Relaxed point defects in LaNiO3 (Pnma)

Each is one defect in a periodic cell, named by the atoms that it adds and removes. Nearby atoms may have rearranged, and its site needn't be the most stable one. Unless it was free, the lattice is the bulk crystal's, which may come from another functional.

One O vacancy (La16Ni16O47, net moment 18 μB), relaxed in r2SCAN:
79
Lattice="-10.7864 0 0 -5.3932 -7.643 5.4715 21.5728 15.286 0" pbc="T T T"
Ni -5.396 0.01 0.004
La -8.027 1.915 0.019
Ni 5.391 3.832 0.003
La 2.753 9.538 0.032
Ni 10.766 11.477 0.002
Ni 16.155 11.465 0.049
La 8.199 9.519 0.06
La 18.875 13.495 0.074
O 5.378 5.713 0.348
O 0.007 5.758 0.309
O 16.306 13.333 0.283
O 10.793 13.4 0.329
O 6.854 11.245 1.185
O 1.421 0.243 1.263
O -3.955 0.262 1.315
O -3.989 3.586 1.276
O 6.835 7.889 1.308
O 12.208 7.889 1.264
O 12.238 11.229 1.3
O -1.308 0.221 1.407
O 4.153 3.526 1.44
O -1.316 3.568 1.385
O 1.365 3.574 1.424
O 4.122 7.894 1.433
O -6.663 0.266 1.465
O 9.554 7.873 1.496
O 9.54 11.231 1.482
O 14.893 11.167 1.473
O -8.049 -1.929 2.375
O -2.674 -1.88 2.45
O 8.108 5.763 2.401
O 2.589 5.678 2.458
Ni -8.091 -3.806 2.728
Ni -2.699 -3.819 2.736
Ni 2.685 0.018 2.746
La -5.296 1.898 2.716
La -0.004 1.859 2.668
Ni -2.679 3.836 2.731
Ni 2.73 3.81 2.705
La 10.697 5.841 2.69
Ni 8.084 7.648 2.746
Ni 13.481 7.65 2.735
La 5.461 9.539 2.733
La 10.87 9.584 2.733
La -5.463 -1.9 2.756
La -0.064 -1.915 2.76
Ni -2.702 0.015 2.751
La 5.323 5.729 2.755
O -2.702 1.907 3.082
O 2.58 1.987 3.132
O 8.053 9.538 3.069
O 13.454 9.591 3.063
O -9.517 -3.551 4.022
O -4.12 -3.564 4.034
O 1.266 -0.277 4.021
O -4.13 -0.246 4.022
O 6.67 4.089 4.035
O 6.659 7.371 4.012
O 12.055 7.43 4.028
O -6.832 -3.555 4.143
O 9.564 4.111 4.087
O -1.424 -3.571 4.223
O -6.822 -0.23 4.208
O -1.436 -0.224 4.169
O 3.804 4.091 4.231
O 4 7.414 4.165
O 9.326 7.406 4.194
O -10.789 -5.699 5.136
O -5.389 -5.745 5.142
O 5.387 1.907 5.139
O 0.06 1.989 5.083
La -2.766 -1.892 5.45
La 8.014 5.731 5.434
La -8.045 -5.701 5.466
Ni -5.397 -3.816 5.47
La 2.624 -1.916 5.452
Ni 0.012 0.018 5.463
Ni 5.394 0.013 5.465
Ni 5.403 7.648 5.457
